Relaxed structures: BaPtGaSn2

Superlattices of BaPtGaSn2 and BaPtGaGe2 were built with (110) interfaces. Each has n planes of Sn and then n of Ge, and n was varied. Indices refer to the conventional cell of the ordered crystal (I4mm). Each stands free: its atoms and lattice relaxed, so the two kinds of layer share one in-plane lattice. The two pure crystals are given unstrained, in the same structure.

BaPtGaSn2 (I4mm), relaxed in HSE06:
{"group": "I4mm", "cell": {"a": 4.778, "c": 11.021}, "sites": [["Ba", "2a", 0, 0, 0.9983], ["Ga", "2a", 0, 0, 0.4151], ["Pt", "2a", 0, 0, 0.64], ["Sn", "4b", 0, 0.5, 0.2527]]}

BaPtGaSnGe (Aem2), 1 + 1 superlattice, relaxed in PBEsol:
{"group": "Aem2", "cell": {"a": 6.602, "b": 6.573, "c": 10.544}, "sites": [["Ba", "4c", 0.2581, 0.25, 0.7502], ["Ga", "4c", 0.2588, 0.25, 0.3423], ["Ge", "4b", 0.5, 0, 0.4951], ["Pt", "4c", 0.2726, 0.25, 0.106], ["Sn", "4a", 0, 0, 0.4978]]}

BaPtGaSnGe (Aem2), 1 + 1 superlattice, relaxed in HSE06:
{"group": "Aem2", "cell": {"a": 6.645, "b": 6.617, "c": 10.662}, "sites": [["Ba", "4c", 0.2583, 0.25, 0.751], ["Ga", "4c", 0.257, 0.25, 0.3405], ["Ge", "4b", 0.5, 0, 0.4964], ["Pt", "4c", 0.2723, 0.25, 0.1046], ["Sn", "4a", 0, 0, 0.4988]]}

BaPtGaSnGe (Amm2), 2 + 2 superlattice, relaxed in PBEsol:
{"group": "Amm2", "cell": {"a": 13.187, "b": 6.577, "c": 10.555}, "sites": [["Ba", "2a", 0, 0, 0.4993], ["Ba", "2b", 0.5, 0, 0.5007], ["Ba", "4c", 0.241, 0, 0.9995], ["Ga", "2a", 0, 0, 0.095], ["Ga", "2b", 0.5, 0, 0.0914], ["Ga", "4c", 0.2394, 0, 0.5925], ["Ge", "8f", 0.1188, 0.2496, 0.7454], ["Pt", "2a", 0, 0, 0.8519], ["Pt", "2b", 0.5, 0, 0.8606], ["Pt", "4c", 0.2336, 0, 0.3562], ["Sn", "8f", 0.3691, 0.2491, 0.247]]}

BaPtGaSnGe (Amm2), 2 + 2 superlattice, relaxed in HSE06:
{"group": "Amm2", "cell": {"a": 13.272, "b": 6.62, "c": 10.674}, "sites": [["Ba", "2a", 0, 0, 0.5014], ["Ba", "2b", 0.5, 0, 0.5002], ["Ba", "4c", 0.2589, 0, 0.0001], ["Ga", "2a", 0, 0, 0.0892], ["Ga", "2b", 0.5, 0, 0.0942], ["Ga", "4c", 0.2599, 0, 0.5908], ["Ge", "8f", 0.3811, 0.2498, 0.7468], ["Pt", "2a", 0, 0, 0.8592], ["Pt", "2b", 0.5, 0, 0.8504], ["Pt", "4c", 0.266, 0, 0.3549], ["Sn", "8f", 0.1308, 0.2491, 0.248]]}

BaPtGaGe2 (I4mm), relaxed in PBEsol:
{"group": "I4mm", "cell": {"a": 4.538, "c": 10.281}, "sites": [["Ba", "2a", 0, 0, 0.0017], ["Ga", "2a", 0, 0, 0.4014], ["Ge", "4b", 0, 0.5, 0.2541], ["Pt", "2a", 0, 0, 0.6473]]}

BaPtGaGe2 (I4mm), relaxed in HSE06:
{"group": "I4mm", "cell": {"a": 4.568, "c": 10.387}, "sites": [["Ba", "2a", 0, 0, 0.0012], ["Ga", "2a", 0, 0, 0.4027], ["Ge", "4b", 0, 0.5, 0.253], ["Pt", "2a", 0, 0, 0.6487]]}
